Relaxed structures from a DFT study of interstitial H near the interface of amorphous SiO2 on amorphous InGaZnO4

They can include metastable forms and reference structures, such as a clean host or a free molecule. Learned potentials proposed many of the starting structures, and made any amorphous part.

A periodic cell (Ga20HIn20O150Si35Zn20, charge -1), relaxed in r2SCAN:
246
Lattice="11 0 0 0 11 0 0 0 26.3236" pbc="T T T"
O 4.758 10.331 0.033
Si 9.317 10.085 0.106
O 7.626 10 0.152
O 9.779 0.561 0.396
O 6.737 1.918 0.408
O 1.542 7.506 0.504
Zn 8.857 2.153 0.63
O 4.633 3.764 0.574
Zn 0.471 5.799 0.583
Ga 6.284 0.184 0.717
O 2.144 2.533 0.717
O 2.108 10.469 0.795
In 5.406 5.827 0.949
O 9.575 6.038 1.011
O 6.678 7.479 1.154
O 9.989 9.053 1.187
Ga 0.898 8.737 1.916
Zn 2.999 3.914 1.971
In 8.659 7.56 1.97
In 1.896 1.031 2.192
O 9.056 3.267 2.177
O 1.078 4.77 2.196
O 6.061 10.815 2.475
O 4.292 5.438 2.681
Zn 4.618 9.406 2.675
O 2.675 8.482 2.825
Ga 10.696 3.655 2.87
O 6.011 2.906 3.139
O 10.928 7.507 3.107
O 0.726 10.283 3.135
O 0.466 2.061 3.333
O 3.515 10.953 3.31
O 3.156 2.563 3.417
Zn 7.869 2.542 3.491
Zn 3.655 7.029 3.731
O 8.168 8.581 3.719
Ga 5.576 4.57 3.781
O 7.042 5.691 3.907
Zn 0.801 5.946 3.908
Zn 7.41 10.328 3.85
In 5.042 1.255 3.967
Ga 2.247 9.871 4.145
O 8.574 0.856 4.211
O 5.126 8.258 4.218
O 10.372 4.574 4.508
In 10.648 0.641 4.654
In 9.967 8.228 4.841
O 2.417 6.19 4.947
Zn 6.83 7.454 4.867
Ga 2.558 2.257 5.141
O 6.162 10.944 5.256
O 1.771 0.603 5.373
In 8.407 4.99 5.4
O 7.309 3.178 5.539
O 4.792 4.659 5.453
O 2.656 9.041 5.708
O 10.636 9.884 5.815
O 4.273 1.968 5.889
O 8.605 7.005 5.929
Zn 5.017 9.377 5.903
O 0.194 7.041 6.152
In 7.927 1.258 6.329
O 10.116 1.897 6.306
O 1.882 3.592 6.273
Zn 10.876 3.694 6.325
Ga 3.163 5.012 6.267
Ga 1.905 7.558 6.519
Ga 5.657 3.523 6.696
O 6.202 7.994 6.872
In 1.963 10.538 7.228
O 9.464 4.801 7.324
O 2.972 6.373 7.475
Ga 9.977 6.676 7.539
O 4.243 10.224 7.51
O 8.167 10.534 7.464
Ga 4.504 1.05 7.613
O 6.162 1.856 7.591
O 6.651 4.906 7.604
Zn 10.028 9.87 7.676
O 4.045 3.928 7.914
Ga 7.497 8.863 7.856
O 2.749 1.307 8.203
Zn 5.722 6.573 8.178
O 1.621 8.663 8.209
Zn 10.377 1.694 8.326
Ga 2.402 3.085 8.426
O 9.184 8.174 8.362
O 0.326 0.031 8.493
O 8.505 2.229 8.469
Ga 8.009 4.047 8.586
O 0.567 3.284 8.731
O 0.322 6.228 8.851
O 4.355 7.647 9.344
Ga 6.856 1.468 9.391
In 2.266 6.984 9.411
O 6.772 9.166 9.552
In 4.708 9.701 9.578
O 5.038 0.799 9.669
Ga 10.809 4.686 9.673
Zn 4.862 4.071 9.843
O 6.647 3.319 9.923
O 8.984 4.823 9.988
Zn 0.978 9.662 9.98
O 3.102 3.1 10.252
O 6.532 6.293 10.252
O 2.893 10.119 10.729
In 8.377 9.587 10.803
O 7.708 0.708 10.874
In 3.158 1.151 10.932
O 3.868 5.525 10.9
O 10.34 10.27 10.86
Ga 5.025 6.997 10.967
O 1.467 7.991 11.15
Ga 8.021 5.857 11.23
O 0.594 4.977 11.338
O 9.809 2.519 11.458
Zn 2.403 4.301 11.569
In 7.77 2.732 11.74
O 9.077 7.28 11.694
Ga 10.576 0.866 11.768
O 1.281 1.548 11.946
O 4.804 8.449 12.079
O 5.781 2.501 12.435
H 4.44 5.277 12.447
In 0.18 6.89 12.377
Zn 10.692 3.796 12.648
O 7.583 4.679 12.592
In 2.737 8.898 12.746
O 7.599 9.426 12.748
O 3.637 1.098 13.029
O 9.939 0.057 13.394
O 4.562 5.396 13.423
Zn 7.923 0.238 13.48
O 2.318 4.091 13.525
O 2.226 6.778 13.456
Zn 8.568 7.915 13.543
Ga 5.813 9.16 13.527
O 5.959 0.073 13.637
Si 5.135 1.48 13.552
O 10.276 5.465 13.674
O 10.464 8.39 13.736
O 1.4 10.204 13.788
In 1.864 1.839 13.981
O 8.184 2.121 14.015
In 6.21 4.003 14.12
Si 2.995 5.486 14.073
Si 10.853 9.905 14.15
O 10.858 2.626 14.186
O 6.732 7.76 14.451
O 4.112 9.173 14.518
O 5.15 2.382 14.872
Si 9.452 2.515 14.982
Si 9.797 5.415 15.213
O 9.071 4.005 15.532
O 8.719 6.621 15.481
O 6.395 5.302 15.622
O 3.284 5.601 15.646
Si 7.068 6.726 15.674
O 10.381 10.049 15.71
O 2.15 1.949 15.954
Si 4.076 9.639 16.087
O 9.663 1.536 16.248
O 0.095 5.579 16.155
O 5.384 10.561 16.295
O 2.755 10.447 16.529
O 7.896 10.7 16.543
Si 9.49 10.986 16.673
Si 2.489 0.946 17.137
O 4.392 3.703 17.122
Si 3.565 5.068 17.146
O 6.686 7.387 17.099
O 4.244 8.397 17.097
Si 6.509 0.148 17.27
O 6.326 1.752 17.43
Si 0.57 5.46 17.682
O 2.083 4.891 17.802
Si 5.281 7.462 17.908
O 3.799 1.356 18.023
Si 4.966 2.472 17.974
O 4.47 6.075 18.043
O 1.277 0.913 18.209
O 9.947 10.728 18.196
O 0.53 6.969 18.283
O 10.545 4.52 18.515
O 6.427 10.514 18.759
Si 10.94 0.681 19.051
O 10.087 2.034 19.302
O 5.728 8.053 19.36
O 5.342 3.029 19.457
O 2.568 8.089 19.597
Si 1.119 7.37 19.721
Si 10.329 3.543 19.785
Si 5.844 9.582 19.929
O 3.123 4.025 20.448
O 4.313 9.93 20.353
O 0.319 0.019 20.465
O 0.132 8.392 20.492
O 1.304 6.022 20.58
O 0.655 3.504 20.699
Si 4.698 3.816 20.696
O 9.089 4.065 20.703
O 5.303 5.311 20.889
Si 3.309 8.78 20.871
Si 1.767 4.575 21.105
Si 0.598 9.703 21.341
O 6.708 9.765 21.271
O 4.032 7.6 21.726
O 2.161 9.517 21.737
O 4.922 2.971 22.052
Si 5.026 6.374 22.079
Si 8.797 3.945 22.291
O 6.477 6.963 22.424
O 7.507 3.019 22.545
O 1.92 4.727 22.696
O 10.806 9.82 22.719
O 8.895 8.03 22.842
Si 6.736 10.347 22.803
O 6.055 0.812 22.9
Si 6.081 2.411 23.025
O 10.136 3.405 23.013
O 8.526 5.402 22.994
O 8.317 10.593 23.117
Si 7.851 6.871 23.229
O 4.384 5.542 23.338
Si 9.421 9.462 23.425
O 6.072 9.335 23.844
Si 2.922 5.071 23.905
O 5.753 2.881 24.537
Si 10.562 3.442 24.584
O 2.373 6.374 24.709
O 0.738 2.358 24.804
O 2.964 3.712 24.791
O 7.587 6.913 24.834
O 9.699 9.4 25.003
O 2.992 0.945 25.105
O 2.835 9.106 25.067
O 10.908 4.937 25.16
O 9.135 3.175 25.346
Si 2.241 2.382 25.428
In 8.708 5.271 25.678
Si 2.753 7.599 25.709
In 6.198 8.459 25.665
Si 3.156 10.5 25.886
Si 5.94 3.227 26.109
O 4.304 7.302 26.195
O 6.865 4.569 26.309

A periodic cell (Ga20HIn20O150Si35Zn20, charge +1), relaxed in HSE06:
246
Lattice="11 0 0 0 11 0 0 0 26.3236" pbc="T T T"
O 6.871 4.561 0.008
Si 9.317 10.088 0.109
O 4.752 10.315 0.056
O 7.626 9.97 0.197
O 9.759 0.555 0.443
O 6.711 1.902 0.42
O 1.563 7.495 0.539
Zn 8.837 2.154 0.573
O 4.65 3.767 0.59
Zn 0.436 5.816 0.589
Ga 6.275 0.161 0.732
O 2.177 2.49 0.747
O 2.127 10.434 0.837
In 5.395 5.807 0.934
O 9.529 6.054 1.009
O 6.634 7.475 1.14
O 10.003 9.052 1.183
In 8.609 7.615 1.864
Ga 0.945 8.737 1.911
Zn 3.015 3.867 1.985
In 1.917 1.003 2.217
O 9.067 3.216 2.174
O 1.063 4.726 2.186
O 6.053 10.786 2.5
O 4.326 5.411 2.7
Zn 4.62 9.388 2.729
Ga 10.704 3.598 2.849
O 2.744 8.465 2.859
O 0.016 7.493 3.102
O 0.764 10.257 3.142
O 6.007 2.828 3.219
O 0.464 2.01 3.343
Zn 7.869 2.465 3.435
O 3.515 10.942 3.377
O 3.14 2.546 3.48
O 8.177 8.538 3.666
Ga 5.549 4.498 3.811
Zn 3.682 6.995 3.78
Zn 7.424 10.291 3.85
O 7.008 5.607 3.935
Zn 0.845 5.901 3.862
In 5.041 1.199 4.041
O 8.567 0.832 4.235
Ga 2.253 9.834 4.175
O 5.152 8.23 4.296
O 10.366 4.532 4.478
In 10.647 0.59 4.642
In 9.97 8.135 4.777
Zn 6.852 7.397 4.854
O 2.428 6.119 4.962
Ga 2.557 2.192 5.199
In 8.415 4.933 5.349
O 6.203 10.904 5.295
O 1.741 0.552 5.431
O 4.776 4.562 5.487
O 7.307 3.162 5.626
O 2.628 8.996 5.732
O 10.55 9.817 5.717
O 8.601 6.939 5.844
O 4.25 1.86 5.938
Zn 5.094 9.323 5.996
O 0.186 6.991 6.14
Zn 10.863 3.649 6.241
In 7.917 1.227 6.343
O 10.114 1.861 6.281
O 1.862 3.536 6.331
Ga 3.165 4.955 6.309
Ga 1.891 7.503 6.523
Ga 5.687 3.528 6.767
O 6.267 7.963 6.979
O 9.45 4.762 7.265
In 2.044 10.475 7.265
O 2.982 6.353 7.47
Ga 9.978 6.587 7.51
O 8.226 10.516 7.475
O 6.155 1.84 7.639
Zn 10.084 9.794 7.596
O 4.269 10.162 7.579
Ga 4.526 0.985 7.669
O 6.615 4.91 7.722
O 4.01 3.877 7.924
Ga 7.57 8.856 7.897
O 1.599 8.605 8.204
O 2.774 1.247 8.269
Zn 10.392 1.637 8.252
O 9.249 8.097 8.289
Zn 5.759 6.639 8.402
O 0.349 10.979 8.432
O 8.527 2.224 8.463
Ga 2.409 3.015 8.503
H 0.564 5.158 8.546
Ga 8.042 4.039 8.584
O 0.406 6.08 8.789
O 0.572 3.266 8.87
Ga 6.867 1.498 9.433
In 2.358 6.976 9.411
O 4.399 7.657 9.495
O 6.876 9.138 9.596
O 5.081 0.709 9.71
In 4.792 9.627 9.723
Zn 4.892 4.095 9.805
O 6.678 3.315 9.948
O 9.004 4.844 9.983
Zn 0.948 9.635 9.954
O 3.165 3.037 10.288
Ga 10.592 3.918 10.341
O 6.351 6.17 10.421
O 3.587 5.586 10.563
O 2.879 10.104 10.767
O 10.305 10.295 10.803
O 7.719 0.752 10.901
In 8.347 9.682 10.906
In 3.22 1.116 10.957
O 1.401 7.983 11.066
Ga 7.96 5.821 11.221
O 9.831 2.502 11.255
Ga 4.853 6.775 11.319
O 0.619 4.91 11.48
Zn 2.535 4.334 11.558
Ga 10.583 0.875 11.726
O 8.983 7.269 11.684
In 7.785 2.721 11.832
O 1.307 1.435 11.932
O 4.8 8.524 12.059
In 0.074 6.938 12.238
O 5.734 2.509 12.346
O 7.591 4.667 12.602
In 2.734 8.952 12.706
O 7.59 9.476 12.818
O 3.653 1.071 13.038
O 4.62 5.797 13.097
O 9.948 0.077 13.337
Zn 0.531 4.174 13.385
O 2.243 7.007 13.419
Si 5.139 1.551 13.537
O 2.474 4.368 13.499
Zn 8.508 7.898 13.56
O 10.421 8.422 13.632
Ga 5.766 9.226 13.554
O 5.961 0.147 13.682
Zn 7.916 0.233 13.659
O 10.346 5.636 13.744
O 1.353 10.201 13.827
O 8.28 2.119 13.917
In 5.958 4.243 13.913
Si 3.186 5.793 13.936
In 1.787 1.343 14.01
O 10.937 2.565 14.122
Si 10.777 9.897 14.125
O 6.655 7.813 14.453
O 4.074 9.27 14.519
O 5.151 2.548 14.775
Si 9.506 2.551 14.905
Si 9.764 5.517 15.244
O 9.158 4.039 15.448
O 8.651 6.689 15.43
O 6.383 5.329 15.532
O 3.467 5.774 15.525
Si 7 6.765 15.656
O 10.27 10.043 15.66
O 2.132 1.913 15.88
Si 4.061 9.693 16.106
O 9.682 1.557 16.162
O 0.016 5.709 16.216
O 5.357 10.626 16.311
O 7.86 10.793 16.529
O 2.736 10.486 16.557
Si 9.457 0.035 16.652
O 4.383 3.781 17.04
Si 3.606 5.174 17.033
Si 2.473 0.998 17.141
O 6.673 7.403 17.094
O 4.249 8.444 17.088
Si 6.477 0.226 17.287
O 6.293 1.826 17.409
O 2.105 4.99 17.63
Si 0.586 5.529 17.701
Si 4.944 2.577 17.934
Si 5.278 7.514 17.914
O 3.773 1.463 17.993
O 4.472 6.128 18.017
O 1.26 0.987 18.2
O 9.949 10.781 18.153
O 0.556 7.011 18.346
O 10.616 4.539 18.533
O 6.415 10.59 18.77
Si 10.93 0.721 19.043
O 10.074 2.067 19.304
O 5.735 8.119 19.348
O 5.324 3.142 19.407
O 2.584 8.109 19.664
Si 10.344 3.569 19.796
Si 1.141 7.386 19.789
Si 5.842 9.639 19.935
O 0.304 0.022 20.435
O 4.316 9.976 20.372
O 3.108 4.016 20.472
O 1.323 6.021 20.618
O 0.151 8.397 20.563
O 0.65 3.503 20.729
Si 4.692 3.872 20.682
O 9.107 4.108 20.711
O 5.243 5.383 20.889
Si 3.316 8.838 20.918
Si 1.763 4.568 21.137
O 6.709 9.8 21.277
Si 0.601 9.742 21.357
O 4.046 7.677 21.794
O 2.164 9.593 21.76
O 4.976 3.019 22.022
Si 5.005 6.416 22.105
Si 8.819 3.973 22.296
O 6.47 6.963 22.459
O 7.541 3.039 22.562
O 1.914 4.708 22.731
O 10.797 9.877 22.727
Si 6.734 10.38 22.805
O 6.058 0.845 22.899
O 8.892 8.058 22.856
Si 6.106 2.441 23.011
O 10.156 3.435 23.022
O 8.542 5.423 23.022
O 8.309 10.618 23.133
Si 7.858 6.89 23.233
O 4.363 5.566 23.356
Si 9.419 9.494 23.424
Si 2.92 5.057 23.925
O 6.07 9.379 23.86
O 5.769 2.899 24.533
Si 10.564 3.462 24.59
O 2.968 3.696 24.82
O 2.361 6.34 24.757
O 7.592 6.93 24.843
O 0.726 2.377 24.859
O 9.692 9.427 25.005
O 2.966 0.919 25.133
O 2.831 9.086 25.093
O 10.882 4.952 25.186
O 9.127 3.198 25.332
Si 2.24 2.368 25.449
In 6.184 8.453 25.636
In 8.697 5.279 25.652
Si 2.756 7.579 25.723
Si 3.153 10.478 25.904
Si 5.945 3.223 26.103
O 4.308 7.284 26.199

A periodic cell (Ga20HIn20O150Si35Zn20, charge +1), relaxed in HSE06:
246
Lattice="11 0 0 0 11 0 0 0 26.3236" pbc="T T T"
O 4.743 10.332 0.037
Si 9.305 10.096 0.073
O 7.614 9.984 0.178
O 9.756 0.566 0.377
O 6.708 1.913 0.416
Zn 8.841 2.164 0.544
Zn 0.443 5.83 0.546
O 1.557 7.516 0.523
O 4.643 3.782 0.566
Ga 6.264 0.174 0.721
O 2.163 2.525 0.719
O 2.119 10.459 0.833
In 5.39 5.82 0.906
O 9.54 6.077 0.971
O 6.644 7.475 1.104
O 9.998 9.077 1.159
In 8.617 7.623 1.845
Ga 0.924 8.766 1.894
Zn 3.011 3.889 1.967
O 9.063 3.259 2.118
In 1.92 1.041 2.195
O 1.065 4.77 2.167
O 6.041 10.807 2.49
O 4.317 5.44 2.677
Zn 4.615 9.417 2.722
Ga 10.691 3.647 2.815
O 2.722 8.495 2.843
O 10.976 7.548 3.1
O 5.977 2.858 3.196
O 0.733 10.278 3.156
O 0.448 2.048 3.287
O 3.138 2.54 3.438
Zn 7.846 2.55 3.386
O 3.515 10.966 3.375
O 8.142 8.562 3.624
Zn 3.668 7.017 3.743
Ga 5.548 4.533 3.796
Zn 0.814 5.951 3.836
Zn 7.448 10.34 3.813
O 7.008 5.643 3.911
In 5.042 1.227 4.055
O 8.535 0.919 4.179
Ga 2.248 9.87 4.151
O 5.127 8.257 4.291
O 10.327 4.606 4.423
In 10.62 0.652 4.599
Zn 6.844 7.433 4.806
In 9.927 8.22 4.768
O 2.394 6.201 4.957
Ga 2.528 2.204 5.158
O 6.24 10.925 5.289
O 1.683 0.571 5.432
In 8.392 4.969 5.369
O 4.76 4.597 5.452
O 7.285 3.209 5.595
O 2.579 9.073 5.728
O 10.087 9.987 5.725
O 8.585 6.977 5.839
O 4.188 1.814 5.951
Zn 5.106 9.372 5.979
O 1.81 3.607 6.126
O 0.177 7.161 6.134
O 10.124 1.928 6.223
Zn 10.862 3.727 6.181
In 7.939 1.272 6.295
Ga 3.12 4.966 6.27
Ga 1.921 7.542 6.47
Ga 5.627 3.546 6.77
O 6.205 7.993 6.994
O 9.495 4.821 7.267
In 2.053 10.548 7.285
O 3.062 6.439 7.437
Ga 9.967 6.695 7.475
O 6.147 1.881 7.59
Zn 9.916 9.976 7.65
O 4.242 10.143 7.582
Ga 4.568 0.958 7.732
O 6.577 4.909 7.716
O 3.928 3.971 7.788
O 7.91 10.694 7.826
Ga 7.46 8.851 8.018
Zn 5.424 6.513 8.122
Zn 10.51 1.784 8.218
O 9.198 8.224 8.244
O 1.627 8.689 8.223
O 8.609 2.231 8.328
O 0.32 0.042 8.389
O 2.825 1.289 8.418
Ga 2.54 3.099 8.582
Ga 7.973 3.984 8.585
O 0.708 3.309 8.843
O 0.334 6.236 8.78
Ga 7.106 1.209 9.215
In 2.239 7.042 9.367
Ga 10.766 4.729 9.617
O 4.402 7.46 9.553
O 5.171 0.595 9.661
O 6.848 8.893 9.764
In 4.795 9.507 9.753
O 6.877 3.052 9.916
O 8.925 4.941 9.877
Zn 0.93 9.64 9.949
O 3.367 3.136 10.363
Zn 5.237 3.738 10.582
O 6.106 5.63 10.723
O 2.911 10.067 10.744
O 7.772 0.547 10.813
O 10.346 10.287 10.837
In 3.226 1.083 10.871
O 3.037 5.839 10.986
In 8.4 9.534 11.007
O 1.345 8.024 11.142
O 0.429 4.948 11.338
Ga 7.9 5.693 11.266
O 9.797 2.466 11.383
Ga 4.769 6.672 11.388
Zn 2.104 3.957 11.578
O 8.862 7.206 11.715
Ga 10.63 0.874 11.772
In 7.787 2.429 11.792
H 2.558 6.246 11.753
O 1.338 1.653 11.851
O 4.768 8.422 12.075
O 5.699 2.508 12.241
In 0.075 6.897 12.331
Zn 10.35 3.865 12.621
O 7.775 4.438 12.621
In 2.695 8.922 12.732
O 7.61 9.431 12.94
O 3.601 1.133 12.986
O 4.603 5.569 13.122
O 2.254 6.76 13.317
O 9.952 0.055 13.358
O 5.925 0.124 13.542
Si 5.106 1.524 13.454
O 2.438 4.083 13.485
Ga 5.763 9.159 13.543
Zn 8.512 7.826 13.634
O 10.243 5.524 13.683
O 10.41 8.393 13.658
O 1.374 10.169 13.736
Zn 7.909 0.135 13.876
In 6.109 4.179 13.95
Si 3.143 5.506 13.919
In 1.881 1.976 13.964
O 8.216 2.036 14.03
O 10.843 2.663 14.088
Si 10.834 9.889 14.108
O 6.607 7.7 14.451
O 4.077 9.212 14.493
O 5.186 2.506 14.699
Si 9.481 2.514 14.962
Si 9.769 5.435 15.222
O 8.655 6.629 15.432
O 9.098 3.997 15.51
O 3.393 5.606 15.504
O 6.394 5.256 15.591
Si 7.003 6.701 15.676
O 10.336 10.015 15.662
O 2.116 1.937 15.928
Si 4.068 9.665 16.071
O 9.758 1.53 16.203
O 0.039 5.662 16.16
O 5.392 10.58 16.23
O 7.892 10.79 16.421
O 2.752 10.464 16.514
Si 9.506 10.996 16.638
Si 3.58 5.087 17.032
Si 2.463 0.955 17.126
O 4.38 3.706 17.054
O 6.677 7.362 17.101
O 4.263 8.426 17.067
Si 6.5 0.174 17.225
O 6.29 1.766 17.398
O 2.088 4.927 17.654
Si 0.576 5.494 17.663
Si 4.939 2.502 17.948
Si 5.265 7.471 17.895
O 3.771 1.387 17.995
O 4.45 6.088 17.966
O 1.251 0.89 18.186
O 9.91 10.737 18.163
O 0.553 6.985 18.291
O 10.58 4.528 18.495
O 6.459 10.493 18.688
Si 10.912 0.683 19.033
O 10.082 2.047 19.267
O 5.716 8.065 19.337
O 5.319 3.071 19.418
O 2.582 8.107 19.596
Si 1.145 7.372 19.73
Si 10.329 3.553 19.759
Si 5.851 9.599 19.887
O 4.325 9.964 20.301
O 0.263 0.007 20.443
O 3.099 3.973 20.463
O 0.158 8.379 20.513
O 1.348 6.013 20.562
O 0.634 3.509 20.694
Si 4.683 3.833 20.676
O 9.086 4.076 20.675
O 5.23 5.35 20.855
Si 3.319 8.83 20.851
Si 1.757 4.561 21.105
O 6.706 9.794 21.231
Si 0.601 9.713 21.33
O 4.04 7.666 21.73
O 2.173 9.586 21.7
O 4.965 3.002 22.028
Si 4.994 6.405 22.056
Si 8.809 3.958 22.263
O 6.46 6.951 22.406
O 7.536 3.021 22.542
O 1.895 4.728 22.699
O 10.82 9.811 22.718
O 8.881 8.037 22.818
Si 6.747 10.367 22.763
O 6.067 0.828 22.883
Si 6.106 2.425 23.003
O 10.152 3.434 22.988
O 8.527 5.41 22.975
O 8.328 10.603 23.067
Si 7.841 6.874 23.192
O 4.347 5.576 23.318
Si 9.418 9.467 23.389
O 6.094 9.362 23.821
Si 2.904 5.075 23.894
O 5.772 2.888 24.523
Si 10.556 3.471 24.556
O 2.355 6.359 24.735
O 0.721 2.388 24.827
O 2.959 3.714 24.787
O 7.572 6.914 24.801
O 9.658 9.406 24.977
O 2.958 0.936 25.121
O 2.817 9.108 25.082
O 10.878 4.961 25.151
O 9.12 3.21 25.299
Si 2.231 2.389 25.424
In 8.691 5.287 25.632
In 6.19 8.458 25.609
Si 2.749 7.597 25.705
Si 3.144 10.498 25.894
Si 5.942 3.229 26.09
O 4.303 7.302 26.177
O 6.868 4.567 26.316

A periodic cell (Ga20HIn20O150Si35Zn20, charge -1), relaxed in HSE06:
246
Lattice="11 0 0 0 11 0 0 0 26.3236" pbc="T T T"
O 6.873 4.571 -0.001
Si 9.31 10.076 0.111
O 7.621 9.977 0.177
O 9.753 0.552 0.404
O 6.724 1.911 0.413
O 1.547 7.513 0.534
Zn 8.859 2.16 0.62
O 4.648 3.775 0.558
Zn 0.435 5.814 0.638
Ga 6.275 0.174 0.719
O 2.171 2.534 0.723
O 2.183 10.504 0.814
In 5.38 5.811 0.928
O 9.528 6.061 1.015
O 6.656 7.451 1.113
O 9.977 9.042 1.19
In 8.608 7.595 1.918
Zn 2.971 3.901 2.015
Ga 0.917 8.695 1.973
In 1.896 1.03 2.202
O 9.034 3.249 2.192
O 1.04 4.748 2.228
O 6.021 10.787 2.466
O 4.308 5.424 2.681
Zn 4.584 9.406 2.759
Ga 10.668 3.627 2.901
O 2.685 8.474 2.873
O 10.955 7.459 3.117
O 0.73 10.26 3.113
O 5.973 2.858 3.178
O 0.397 1.999 3.282
O 3.084 2.538 3.439
O 3.488 10.953 3.356
Zn 7.836 2.517 3.488
O 8.155 8.562 3.679
Ga 5.557 4.532 3.804
Zn 3.646 7.005 3.786
Zn 7.382 10.31 3.849
O 7.02 5.64 3.94
In 5 1.235 4.021
Zn 0.786 5.89 4.006
O 8.526 0.847 4.223
Ga 2.206 9.896 4.188
O 5.122 8.23 4.258
O 10.342 4.525 4.532
In 10.602 0.638 4.654
In 9.956 8.167 4.799
Zn 6.82 7.424 4.883
O 2.421 6.16 4.996
Ga 2.515 2.232 5.191
O 6.132 10.907 5.242
O 1.697 0.577 5.398
In 8.409 4.958 5.41
O 4.769 4.587 5.451
O 7.294 3.179 5.572
O 2.651 9.062 5.726
O 10.557 9.849 5.706
O 4.199 1.874 5.883
O 8.602 6.975 5.853
Zn 4.994 9.393 5.97
O 1.837 3.627 6.202
O 0.223 7.049 6.154
O 10.065 1.841 6.315
In 7.892 1.258 6.357
Ga 3.179 4.956 6.352
Zn 10.861 3.618 6.479
Ga 1.959 7.55 6.538
Ga 5.683 3.567 6.761
O 6.176 8.006 6.904
O 9.435 4.809 7.306
In 1.982 10.538 7.29
O 3.243 6.476 7.404
O 8.148 10.496 7.399
Ga 9.99 6.657 7.524
O 6.101 1.834 7.579
O 6.631 4.98 7.647
Zn 10.001 9.813 7.567
O 4.186 10.259 7.573
Ga 4.404 1.11 7.683
O 4.129 3.857 7.882
Ga 7.477 8.848 7.887
O 2.645 1.416 8.18
Zn 5.432 6.625 8.166
O 1.665 8.598 8.202
O 9.165 8.148 8.27
Zn 10.277 1.578 8.385
O 8.421 2.229 8.428
O 0.279 10.917 8.462
Ga 2.317 3.199 8.611
Ga 7.956 4.058 8.622
O 0.356 3.154 8.75
H 2.083 4.783 8.8
O 0.257 6.248 8.857
Ga 6.765 1.508 9.38
In 2.299 6.862 9.399
O 4.361 7.648 9.519
Ga 10.788 4.669 9.647
O 6.806 9.179 9.577
O 4.986 0.75 9.68
In 4.703 9.647 9.66
Zn 4.832 4.125 9.848
O 6.615 3.32 9.934
O 8.951 4.841 9.977
Zn 0.918 9.577 9.989
O 3.176 3.012 10.353
O 6.331 6.124 10.504
O 3.558 5.585 10.653
O 7.642 0.736 10.802
O 2.854 10.121 10.761
In 8.323 9.724 10.858
O 10.305 10.316 10.877
In 3.177 1.114 11.051
O 1.418 7.954 11.104
O 0.546 4.936 11.331
Ga 7.955 5.811 11.252
Ga 4.842 6.766 11.328
O 9.78 2.441 11.494
Zn 2.398 4.311 11.557
O 9.025 7.227 11.703
In 7.755 2.648 11.796
Ga 10.621 0.848 11.89
O 1.309 1.545 12.042
O 4.761 8.486 12.106
In 0.144 6.871 12.35
O 5.762 2.478 12.393
Zn 10.58 3.803 12.623
O 7.654 4.595 12.618
In 2.712 8.875 12.729
O 7.58 9.482 12.778
O 3.649 1.125 13.126
O 4.613 5.711 13.145
O 2.217 6.841 13.417
O 2.496 4.167 13.499
Zn 8.534 7.911 13.509
Ga 5.779 9.192 13.55
O 9.969 10.998 13.459
Si 5.162 1.531 13.587
O 5.971 0.121 13.717
Zn 7.951 0.185 13.734
O 10.283 5.46 13.679
O 10.425 8.341 13.734
O 1.403 10.067 13.796
In 6.002 4.224 13.91
Si 3.16 5.619 13.933
In 1.952 2.078 14.024
O 8.27 2.065 14.04
O 10.9 2.67 14.177
Si 10.871 9.825 14.185
O 6.741 7.799 14.449
O 4.126 9.205 14.557
O 5.172 2.542 14.819
Si 9.508 2.518 14.998
Si 9.799 5.42 15.214
O 6.385 5.326 15.539
O 3.428 5.649 15.532
O 8.708 6.61 15.465
O 9.133 3.993 15.572
Si 7.068 6.734 15.648
O 10.392 9.981 15.747
O 2.142 1.991 16.001
Si 4.101 9.686 16.11
O 9.773 1.515 16.238
O 0.082 5.651 16.157
O 5.411 10.606 16.325
O 7.931 10.761 16.529
O 2.787 10.499 16.552
Si 9.541 10.982 16.68
Si 3.624 5.127 17.048
O 4.418 3.744 17.102
O 6.71 7.395 17.079
O 4.278 8.458 17.132
Si 2.509 0.987 17.167
Si 6.545 0.193 17.282
O 6.347 1.791 17.44
O 2.132 4.971 17.687
Si 0.61 5.508 17.656
Si 5.317 7.495 17.895
O 3.822 1.415 18.035
Si 4.989 2.527 17.963
O 4.501 6.113 17.995
O 9.973 10.744 18.21
O 1.316 0.914 18.257
O 0.563 7 18.297
O 10.627 4.542 18.516
O 6.489 10.545 18.765
Si 10.961 0.698 19.068
O 10.122 2.061 19.3
O 5.78 8.077 19.347
O 5.367 3.088 19.444
O 2.6 8.119 19.609
Si 1.16 7.388 19.729
Si 10.369 3.57 19.775
Si 5.89 9.602 19.917
O 4.361 9.952 20.341
O 0.299 0.032 20.493
O 3.134 4.003 20.478
O 0.178 8.399 20.519
O 1.362 6.035 20.573
O 0.668 3.526 20.722
Si 4.716 3.839 20.694
O 9.125 4.089 20.694
O 5.278 5.348 20.892
Si 3.342 8.823 20.868
Si 1.788 4.588 21.115
O 6.744 9.781 21.266
Si 0.627 9.721 21.354
O 4.056 7.65 21.741
O 2.199 9.577 21.724
O 4.979 2.993 22.041
Si 5.024 6.405 22.083
Si 8.83 3.967 22.278
O 6.483 6.966 22.431
O 7.553 3.028 22.54
O 1.924 4.761 22.706
O 10.851 9.802 22.745
O 8.909 8.04 22.845
Si 6.782 10.363 22.79
O 6.102 0.826 22.898
Si 6.128 2.424 23.014
O 10.158 3.441 23.025
O 8.541 5.419 22.979
O 8.363 10.606 23.096
Si 7.864 6.881 23.219
O 4.376 5.582 23.346
Si 9.449 9.466 23.424
O 6.133 9.35 23.839
Si 2.922 5.096 23.913
O 5.796 2.893 24.527
Si 10.566 3.474 24.597
O 2.37 6.384 24.736
O 0.74 2.394 24.833
O 2.968 3.732 24.793
O 7.595 6.913 24.823
O 9.691 9.404 25.007
O 2.989 0.963 25.091
O 2.825 9.117 25.083
O 10.887 4.963 25.192
Si 2.251 2.401 25.435
O 9.14 3.198 25.351
In 6.195 8.462 25.643
In 8.7 5.283 25.673
Si 2.746 7.614 25.727
Si 3.177 10.522 25.873
Si 5.955 3.228 26.102
O 4.299 7.312 26.204
O 4.787 10.342 26.286
